Relaxed structures: amorphous As15Ge9Te56S20

A learned potential made each cell by melting and quenching, and DFT then relaxed it at 0 K.

A cell of the glass, with its volume free (As14Ge9S20Te55), relaxed in r2SCAN+rVV10:
98
Lattice="14.7341 0 0 0 14.7341 0 0 0 14.7341" pbc="T T T"
Te 9.147 8.58 0
As 0.491 8.576 0.273
Te 0.267 2.866 0.726
Te 3.408 0.697 0.808
Te 11.017 5.313 0.802
Te 6.975 5.53 0.844
Te 0.81 12.617 1.158
Te 8.66 2.361 1.252
Te 6.293 0.147 1.486
S 13.35 8.629 1.573
Te 2.345 9.82 1.697
Te 0.6 5.371 1.978
Ge 13.011 6.423 2.011
As 8.205 7.456 2.207
Te 9.132 14.352 2.263
S 6.479 8.929 2.489
Te 4.926 12.653 2.639
Te 9.985 10.562 3.104
Te 12.385 12.105 3.156
S 4.041 6.076 3.306
As 3.541 0.972 3.442
S 12.126 2.9 3.548
S 2.666 3.048 3.528
S 14.484 0.632 3.673
Ge 5.257 7.84 3.981
S 9.21 4.981 4.067
As 1.916 8.792 4.136
S 12.418 6.607 4.209
S 6.236 3.209 4.317
As 1.642 14.407 4.491
Ge 11.351 4.701 4.614
S 3.981 9.457 4.841
Ge 5.106 5.042 4.999
Ge 13.557 2.092 5.077
As 7.216 11.527 5.11
S 1.01 10.584 5.177
Te 10.258 9.067 5.341
As 13.581 9.806 5.345
Te 5.39 13.35 5.262
Ge 8.13 3.602 5.445
S 9.192 1.656 5.627
S 6.436 6.771 5.557
Ge 2.069 2.974 5.679
S 0.011 3.794 5.923
Te 12.69 12.192 5.908
S 8.988 12.645 6.012
S 2.064 0.835 6.381
S 12.527 0.976 6.772
S 11.491 4.456 6.825
Ge 10.789 2.342 7.054
Te 3.642 4.495 7.065
Te 1.086 7.182 7.069
Te 6.989 10.011 7.312
As 9.566 10.871 7.257
S 7.781 4.592 7.411
Te 13.581 8.611 7.734
As 3.236 11.084 7.651
Te 6.171 1.027 8.319
Te 2.998 8.623 8.585
Ge 7.828 2.905 8.908
Te 10.17 7.555 8.948
S 10.017 2.239 9.143
Te 1.134 11.841 9.106
As 1.175 3.48 9.456
Te 5.096 11.216 9.57
Te 0.808 14.546 9.718
Te 8.975 13.514 9.812
Te 5.919 6.182 10.06
Te 11.641 5.67 10.413
Te 1.325 5.952 10.419
Te 7.892 8.162 10.364
Te 12.523 11.49 10.367
Te 11.621 14.1 10.356
Te 3.437 2.942 10.69
Te 6.153 14.626 10.946
Te 14.135 2.531 11.072
Te 7.293 4.092 11.181
Te 3.219 0.099 11.432
Te 14.361 8.761 11.432
Te 8.594 11.465 11.727
Te 3.238 11.818 11.714
As 10.963 10.43 12.199
Te 3.611 8.419 12.323
Te 12.51 7.027 12.591
As 1.122 5.439 13.014
As 1.796 3.045 13.066
Te 9.446 2.28 13.419
As 7.52 6.965 13.367
Te 5.238 12.764 13.401
Te 6.007 9.15 13.522
Te 14.63 10.774 13.613
Te 12.339 3.121 14.018
Te 0.108 14.604 14.03
Te 12.132 0.275 14.129
Te 3.415 6.242 14.08
Te 11.591 11.878 14.37
Te 4.114 3.266 14.526
Te 8.872 12.926 14.59

A cell of the glass, with its volume free (As16Ge9S20Te57), relaxed in r2SCAN+rVV10:
102
Lattice="15.0298 0 0 0 15.0298 0 0 0 15.0298" pbc="T T T"
S 3.162 11.543 0.119
Ge 1.454 12.985 0.093
Te 9.531 0.601 0.303
As 0.976 6.703 0.495
Te 10.764 12.868 0.91
Te 5.096 1.112 1.023
Te 12.45 2.785 0.99
S 1.152 8.79 1.473
Te 11.956 10.185 1.55
Ge 9.609 9.14 1.746
Te 5.484 8.196 2.138
As 6.322 10.72 2.086
Te 1.713 3.02 2.22
Te 1.021 14.299 2.265
Te 2.526 5.665 2.422
S 9.38 7.035 2.563
Te 4.708 14.056 2.81
Te 13.176 7.421 2.943
S 8.358 10.509 3.018
Te 9.959 1.955 3.129
Ge 7.395 7.215 3.604
Te 7.354 14.102 3.718
As 7.414 1.654 3.842
Te 0.545 12.019 3.782
S 6.705 5.084 3.872
Te 2.857 10.47 3.851
Te 3.574 2.772 4.578
Te 12.816 5.269 4.629
Te 14.497 1.815 4.774
Te 11.876 12.73 4.862
Te 13.898 9.11 5.052
Te 1.716 7.462 5.19
As 1.981 0.913 5.388
Te 4.994 11.409 5.362
Te 9.942 3.617 5.51
Te 11.102 9.237 5.529
S 7.633 8.199 5.627
As 5.735 5.334 5.932
As 8.164 1.83 6.207
Te 0.54 5.241 6.313
Te 10.001 14.241 6.258
As 12.85 0.913 6.635
Te 11.406 6.764 6.689
As 7.875 6.247 6.806
Te 8.05 12.344 6.819
Te 13.076 11.922 7.194
Te 6.189 3.105 7.313
Te 1.592 9.136 7.511
S 2.006 1.482 7.6
As 14.404 14.177 7.558
Ge 4.151 12.052 7.718
S 1.997 12.706 7.793
Te 2.819 5.216 8.037
S 4.993 14.124 8.069
S 12.921 2.384 8.346
Ge 2.862 14.662 8.482
Te 9.396 10.665 8.576
As 13.411 8.597 8.825
Te 9.962 4.101 9.112
Te 7.155 7.204 9.152
S 4.788 10.471 9.199
As 2.234 7.403 9.373
S 13.708 14.304 9.701
Te 9.776 1.457 9.924
Te 14.789 6.629 9.938
Te 7.123 0.707 10.001
As 14.255 1.434 10.009
Te 11.136 7.78 9.978
As 7.701 4.927 10.348
S 13.707 10.179 10.513
S 2.447 0.341 10.557
Te 4.9 4.218 10.568
Te 8.165 11.25 10.958
Te 2.144 4.028 11.065
Ge 3.974 11.064 11.201
S 1.817 11.691 11.262
As 12.214 9.263 11.909
Te 9.458 13.498 11.921
Ge 2.718 13.639 11.912
Te 12.981 4.245 12.013
S 4.86 12.984 11.966
Te 12.651 1.476 12.114
Te 6.015 2.152 12.19
As 8.726 5.861 12.424
S 4.269 9.297 12.518
As 2.06 8.652 12.701
Te 13.742 7.27 12.953
Te 11.688 12.726 13.335
Te 9.103 3.515 13.557
S 1.751 14.63 13.647
Te 2.727 3.093 13.67
Te 6.722 6.634 13.98
S 2.656 6.879 13.972
Ge 11.462 4.338 14.206
Te 8.701 9.071 14.272
Te 6.954 14.94 14.404
Te 5.145 4.272 14.607
Te 6.98 11.17 14.618
S 14.864 11.539 14.558
Ge 1.528 10.051 14.695
Te 0.049 3.395 14.879
Te 11.672 6.87 14.864

A cell of the glass, with its volume free (As14Ge9S20Te55), relaxed in r2SCAN+rVV10:
98
Lattice="14.7683 0 0 0 14.7683 0 0 0 14.7683" pbc="T T T"
Ge 10.83 4.534 0.216
Te 12.326 14.252 0.602
Te 9.772 2.226 0.775
Te 9.324 11.769 1.05
Te 4.103 14.544 1.372
S 10.687 6.078 1.856
As 6.054 8.999 1.909
S 14.722 5.394 2.168
As 3.654 8.234 2.201
Te 0.81 1.548 2.296
Te 1.676 11.304 2.273
S 13.286 8.781 2.385
Te 3.836 5.633 2.527
Te 5.58 1.787 2.619
Te 8.113 0.262 3.042
S 12.162 2.978 3.233
S 7.483 4.207 3.164
S 7.178 7.728 3.349
Ge 14.342 3.548 3.388
Te 10.411 13.075 3.39
Ge 13.933 6.982 3.514
Te 6.522 12.704 3.524
Ge 11.108 4.907 3.689
Ge 0.047 9.842 3.665
Ge 6.061 5.834 3.783
Te 9.933 9.789 4.185
Te 0.774 0.092 4.713
S 0.816 7.937 4.705
S 12.366 6.283 4.96
S 3.497 2.938 5.149
Te 9.008 4.277 5.123
As 8.63 11.854 5.067
As 4.657 0.983 5.165
Te 3.914 11.288 5.246
S 0.079 3.943 5.535
Te 13.963 11.378 5.539
As 4.962 8.923 5.622
Ge 1.502 2.261 5.982
S 5.88 5.735 6.038
Te 9.074 8.094 6.241
S 6.414 1.85 6.37
As 3.636 5.868 6.454
Te 11.59 13.934 6.497
As 7.752 0.037 6.639
Te 10.079 1.394 7.08
S 3.52 8.078 7.127
Te 7.108 9.807 7.105
Te 13.975 9.064 7.254
Te 5.206 12.769 7.389
Te 11.007 4.928 7.701
Te 10.465 11.847 7.929
Te 3.474 0.326 8.015
S 1.523 2.178 8.17
Te 1.055 13.678 8.266
Te 14.574 6.215 8.664
Te 3.862 4.853 8.893
Te 2 11.224 8.85
Te 12.781 10.752 9.193
Te 7.228 14.193 9.198
Te 9.103 5.998 9.29
As 5.713 6.604 9.462
Te 12.715 3.505 9.591
Te 10.722 8.453 9.56
Te 6.867 2.105 10.049
As 10.421 0.086 10.513
Te 4.412 8.528 10.789
Te 6.739 9.963 10.895
Te 3.448 12.012 11.161
Te 0.582 6.415 11.26
Te 12.731 13.763 11.258
Te 10.882 2.53 11.355
Te 0.643 3.435 11.359
Te 14.678 9.412 11.361
Te 6.753 5.25 11.515
Te 2.334 14.434 11.797
Te 10.236 9.415 12.097
Ge 7.526 1.136 12.375
S 9.307 14.515 12.499
As 12.284 5.886 12.665
S 5.78 14.526 12.664
Ge 12.669 9.249 13.031
Te 4.465 5.196 13.084
As 13.378 0.642 13.167
Te 3.851 2.475 13.214
S 10.019 5.632 13.233
As 7.153 10.39 13.483
Te 0.612 13.867 13.893
Te 1.385 3.424 14.032
As 11.163 12.347 14.002
S 12.879 4.188 14.059
S 12.993 7.386 14.21
Te 7.424 2.912 14.326
Te 6.906 7.962 14.415
Te 3.28 8.407 14.365
Te 4.913 11.434 14.389
Te 1.169 10.247 14.541
S 12.832 10.897 14.55
As 6.211 13.72 14.752

A cell of the glass, with its volume free (As16Ge9S20Te57), relaxed in r2SCAN+rVV10:
102
Lattice="14.9722 0 0 0 14.9722 0 0 0 14.9722" pbc="T T T"
Ge 12.559 13.688 0.329
S 12.074 3.5 0.378
Te 13.844 8.98 0.536
S 10.681 14.889 0.571
As 14.581 6.409 0.739
Te 8.249 6.265 0.904
Te 1.441 9.919 1.041
S 9.127 2.799 1.319
Ge 6.224 9.387 1.322
Te 4.419 7.536 1.444
S 8.498 12.332 1.443
As 7.079 1.915 1.478
Te 0.358 2.993 1.558
As 0.621 13.832 1.714
Ge 6.367 12.906 1.789
S 5.02 11.147 2.024
S 13.523 13.018 2.221
Te 5.676 4.038 2.307
S 1.09 6.572 2.434
Te 2.349 1.366 2.594
S 7.901 8.955 2.779
S 11.115 10.616 3.006
Ge 8.919 10.906 3.144
Te 10.578 5.358 3.453
Ge 7.513 0.81 3.643
Te 1.942 12.617 3.596
S 5.97 14.112 3.621
Te 12.458 7.302 3.753
Te 10.036 0.185 3.91
Te 3.992 2.909 4.142
Te 14.148 3.528 4.059
Te 4.884 6.989 4.077
As 14.785 6.109 4.256
Te 14.416 10.009 4.929
S 8.232 11.614 5.131
Ge 11.856 10.544 5.164
Te 2.833 8.475 5.319
Te 1.063 14.655 5.294
S 6.961 1.911 5.522
Te 11.296 3.845 5.626
Ge 9.657 13.293 5.61
S 11.735 12.585 6.1
Te 4.06 11.588 6.235
Te 7.163 8.259 6.445
Te 7.107 5.487 6.529
S 10.884 9.018 6.459
As 2.005 5.23 6.753
As 8.732 1.444 6.925
Te 4.905 14.134 7.094
Te 12.513 0.939 7.2
Te 0.182 12.92 7.381
S 8.616 14.155 7.368
Te 0.06 9.036 7.483
Te 9.503 4.859 7.646
Te 3.596 7.111 7.616
Te 14.624 6.31 7.695
Te 0.183 2.019 7.796
As 9.976 10.44 7.985
Te 2.806 3.436 8.501
Te 4.571 10.463 8.697
Te 6.821 1.789 8.837
Te 8.229 8.728 8.944
Ge 1.043 14.773 8.964
Te 3.628 14.611 9.481
Te 12.825 4.179 9.575
Te 11.456 1.599 9.656
Te 11.707 10.261 9.955
As 2.554 11.53 10.031
Te 11.796 13.066 9.951
Te 7.382 12.902 10.195
Te 11.448 6.493 10.351
Te 7.512 4.494 10.506
Te 3.451 5.644 10.497
As 8.112 0.453 10.701
Te 1.194 9.429 11.223
Te 0.023 14.397 11.334
Te 4.958 8.067 11.358
As 0.238 6.037 11.741
Te 14.757 3.414 11.878
Te 5.145 3.914 11.884
Te 8.554 6.639 12.129
Te 4.089 11.738 12.135
S 6.49 0.721 12.308
As 10.988 13.592 12.358
S 10.472 2.049 12.649
Te 12.973 7.416 12.608
Te 8.552 12.413 12.604
Te 2.288 0.17 12.753
As 3.195 9.33 12.893
Te 2.039 2.866 13.612
As 10.898 4.569 13.677
As 6.477 7.166 13.692
Te 12.202 11.69 13.695
Te 1.613 6.349 13.949
As 7.582 14.743 14.013
S 6.881 9.392 14.143
S 13.684 0.371 14.259
Ge 11.728 1.526 14.357
As 8.565 4.062 14.45
Te 1.504 12.325 14.701
S 5.682 13.807 14.809
Te 10.846 7.075 14.851

A cell of the glass, with its volume free (As14Ge9S20Te55), relaxed in r2SCAN+rVV10:
98
Lattice="14.7072 0 0 0 14.7072 0 0 0 14.7072" pbc="T T T"
S 10.983 6.633 0.327
Ge 8.768 6.274 0.356
S 5.174 6.011 0.717
S 2.764 8.941 0.765
S 10.825 3.109 1.014
Te 14.064 4.329 1.038
Te 3.125 3.25 1.143
As 6.03 8.075 1.111
S 7.493 1.609 1.313
Te 10.647 13.579 1.428
Te 0.348 0.41 1.71
Ge 9.694 1.299 1.74
Te 12.402 10.778 2.098
As 6.189 4.758 2.308
Te 1.095 6.073 2.348
S 8.471 10.487 2.374
S 8.193 5.86 2.494
Te 4.493 14.177 2.458
Te 1.912 13.048 2.648
Te 4.265 10.604 3.247
As 7.783 12.451 3.236
As 12.618 7.449 3.317
Ge 10.379 9.986 3.467
Te 4.106 1.989 3.815
S 10.419 7.774 3.757
S 10.142 1.416 3.946
As 11.368 14.193 3.905
Te 12.526 4.902 4.054
Te 14.476 10.804 4.322
Te 5.455 6.164 4.507
Ge 6.222 11.335 4.783
Ge 9.557 12.83 4.904
Te 3.066 8.66 5.023
Te 6.507 2.004 5.239
Te 3.286 4.674 5.449
S 10.35 10.826 5.538
Te 0.334 1.189 5.556
Te 13.459 8.562 5.667
S 6.856 9.527 5.887
Te 0.99 6.589 6.099
Te 10.795 4.706 6.159
Te 1.966 10.838 6.364
Te 5.784 13.002 6.785
Te 8.642 14.029 7.025
Te 7.647 5.615 7.184
Te 11.381 0.818 7.329
Te 0.496 13.757 7.292
As 1.644 2.603 7.435
As 5.232 2.94 7.352
Te 12.545 12.934 7.47
S 3.555 1.392 7.669
Ge 7.149 10.801 7.824
Te 12.747 4.268 8.192
Te 5.242 6.618 8.33
S 9.034 8.62 8.488
Te 14.366 10.388 8.482
Te 1.526 7.57 8.889
As 9.953 10.649 9.048
Te 6.98 1.848 9.078
Te 12.539 6.928 9.113
S 8.858 5.089 9.258
Te 4.907 9.846 9.281
Te 0.352 1.372 9.461
Te 2.474 5.051 9.744
Ge 9.997 6.983 9.692
Te 10.57 0.965 10.029
Te 3.119 13.267 10.258
As 6.179 7.891 10.432
Te 12.173 9.898 10.351
Te 7.083 13.241 10.492
Te 0.016 3.979 10.6
Te 12.528 13.821 10.833
Te 6.082 3.447 11.131
As 5.026 11.768 11.266
Te 0.934 11.856 11.312
Te 8.906 11.31 11.377
Te 2.302 9.057 11.581
Te 3.749 2.213 11.825
S 9.757 7.52 11.856
S 11.401 4.173 12.248
Te 4.208 7.027 12.24
Te 13.796 7.349 12.221
Ge 11.422 6.361 12.844
S 9.453 1.259 12.993
Te 12.893 14.341 13.533
Ge 9.924 3.329 13.7
S 8.083 4.599 13.738
As 0.789 0 13.809
Te 1.229 3.624 13.776
As 7.315 0.86 13.866
As 4.564 9.09 14.061
Te 1.513 12.156 14.1
S 7.74 8.105 14.316
Te 4.929 12.468 14.324
Te 7.672 12.954 14.332
Te 4.087 0.99 14.452
S 14.248 8.229 14.47
As 1.524 7.211 14.691

A cell of the glass, with its volume free (As16Ge9S20Te57), relaxed in r2SCAN+rVV10:
102
Lattice="14.9692 0 0 0 14.9692 0 0 0 14.9692" pbc="T T T"
Te 12.561 3.719 0.573
Te 1.35 6.767 0.829
As 11.321 9.992 0.836
S 9.608 8.454 0.962
Te 4.029 8.915 1.202
As 1.642 11.946 1.385
Te 11.28 13.752 1.67
Te 14.018 12.114 1.879
Te 8.593 14.721 1.966
Te 4.295 5.683 2.052
As 12.996 8.738 2.244
As 7.346 11.812 2.152
As 5.019 12.699 2.189
Te 3.87 2.907 2.393
Te 2.174 0.078 2.523
Te 5.766 0.227 2.721
Te 8.441 2.822 2.844
Te 6.333 9.333 2.769
Te 1.909 9.696 2.759
S 11.817 6.882 3.03
Te 8.272 5.606 3.328
Te 14.822 1.456 3.517
Te 0.382 4.128 3.54
S 12.531 9.945 4.121
Te 5.775 5.895 4.409
As 4.818 12.577 4.66
Ge 11.514 8.08 4.907
Te 2.236 13.185 4.91
Te 11.921 1.928 5.191
Te 9.025 1.734 5.333
Te 8.943 8.509 5.271
Te 4.602 9.978 5.261
Te 11.976 13.568 5.269
Te 9.296 12.828 5.397
Te 3.336 2.946 5.842
Te 11.546 4.622 5.881
Te 2.259 6.741 5.924
Te 6.07 1.103 6.044
As 1.075 4.375 6.094
Te 13.144 7.237 6.795
As 9.528 10.587 6.813
Te 2.607 11.118 7.091
Te 13.699 9.964 7.198
Te 7.672 4.728 7.443
S 0.606 1.322 7.491
Te 7.012 11.19 7.49
As 11.94 13.617 7.988
As 2.791 1.666 8.07
Te 9.401 14.675 8.107
S 14.779 13.07 8.186
Te 1.574 7.647 8.428
S 5.359 7.836 8.431
Te 6.516 2.353 8.506
Te 10.77 4.336 8.499
S 12.588 0.688 8.567
Te 4.24 12.812 8.628
S 8.986 8.114 9.027
Ge 7.185 6.724 9.107
As 14.718 0.178 9.275
Ge 8.094 12.676 9.342
Te 1.937 3.76 9.43
S 13.065 10.137 9.556
Ge 3.742 6.892 9.672
Te 13.26 4.767 9.757
S 4.105 4.695 9.95
Ge 14.414 11.839 10.065
S 9.646 11.494 10.489
S 1.393 10.882 10.595
Te 10.02 0.657 10.72
Ge 8.617 9.518 10.747
Ge 2.935 12.52 10.94
Te 6.364 13.942 10.854
S 6.937 6.1 11.243
S 6.478 9.898 11.207
Te 2.499 0.103 11.345
As 7.614 1.326 11.32
Te 13.935 2.665 11.416
S 13.486 13.271 11.434
S 3.708 7.798 11.775
Ge 5.909 7.912 12.095
As 10.256 4.662 12.289
S 12.121 5.933 12.541
S 9.601 8.631 12.52
Te 4.078 11.641 13.132
Te 11.732 2.448 13.238
Te 3.777 4.187 13.46
Te 12.873 9.727 13.645
Te 14.48 7.44 13.695
Te 8.247 0.847 13.928
As 13.858 12.801 13.904
Te 11.24 13.119 13.923
Te 1.606 10.756 14.002
Te 2.14 0.076 14.139
Te 14.407 0.41 14.326
S 9.536 5.322 14.26
S 6.479 7.791 14.261
Ge 8.303 9.185 14.263
Te 1.192 4.333 14.414
Te 7.662 11.698 14.493
Te 7.036 3.21 14.647
As 11.686 6.122 14.752
As 4.616 2.182 14.904
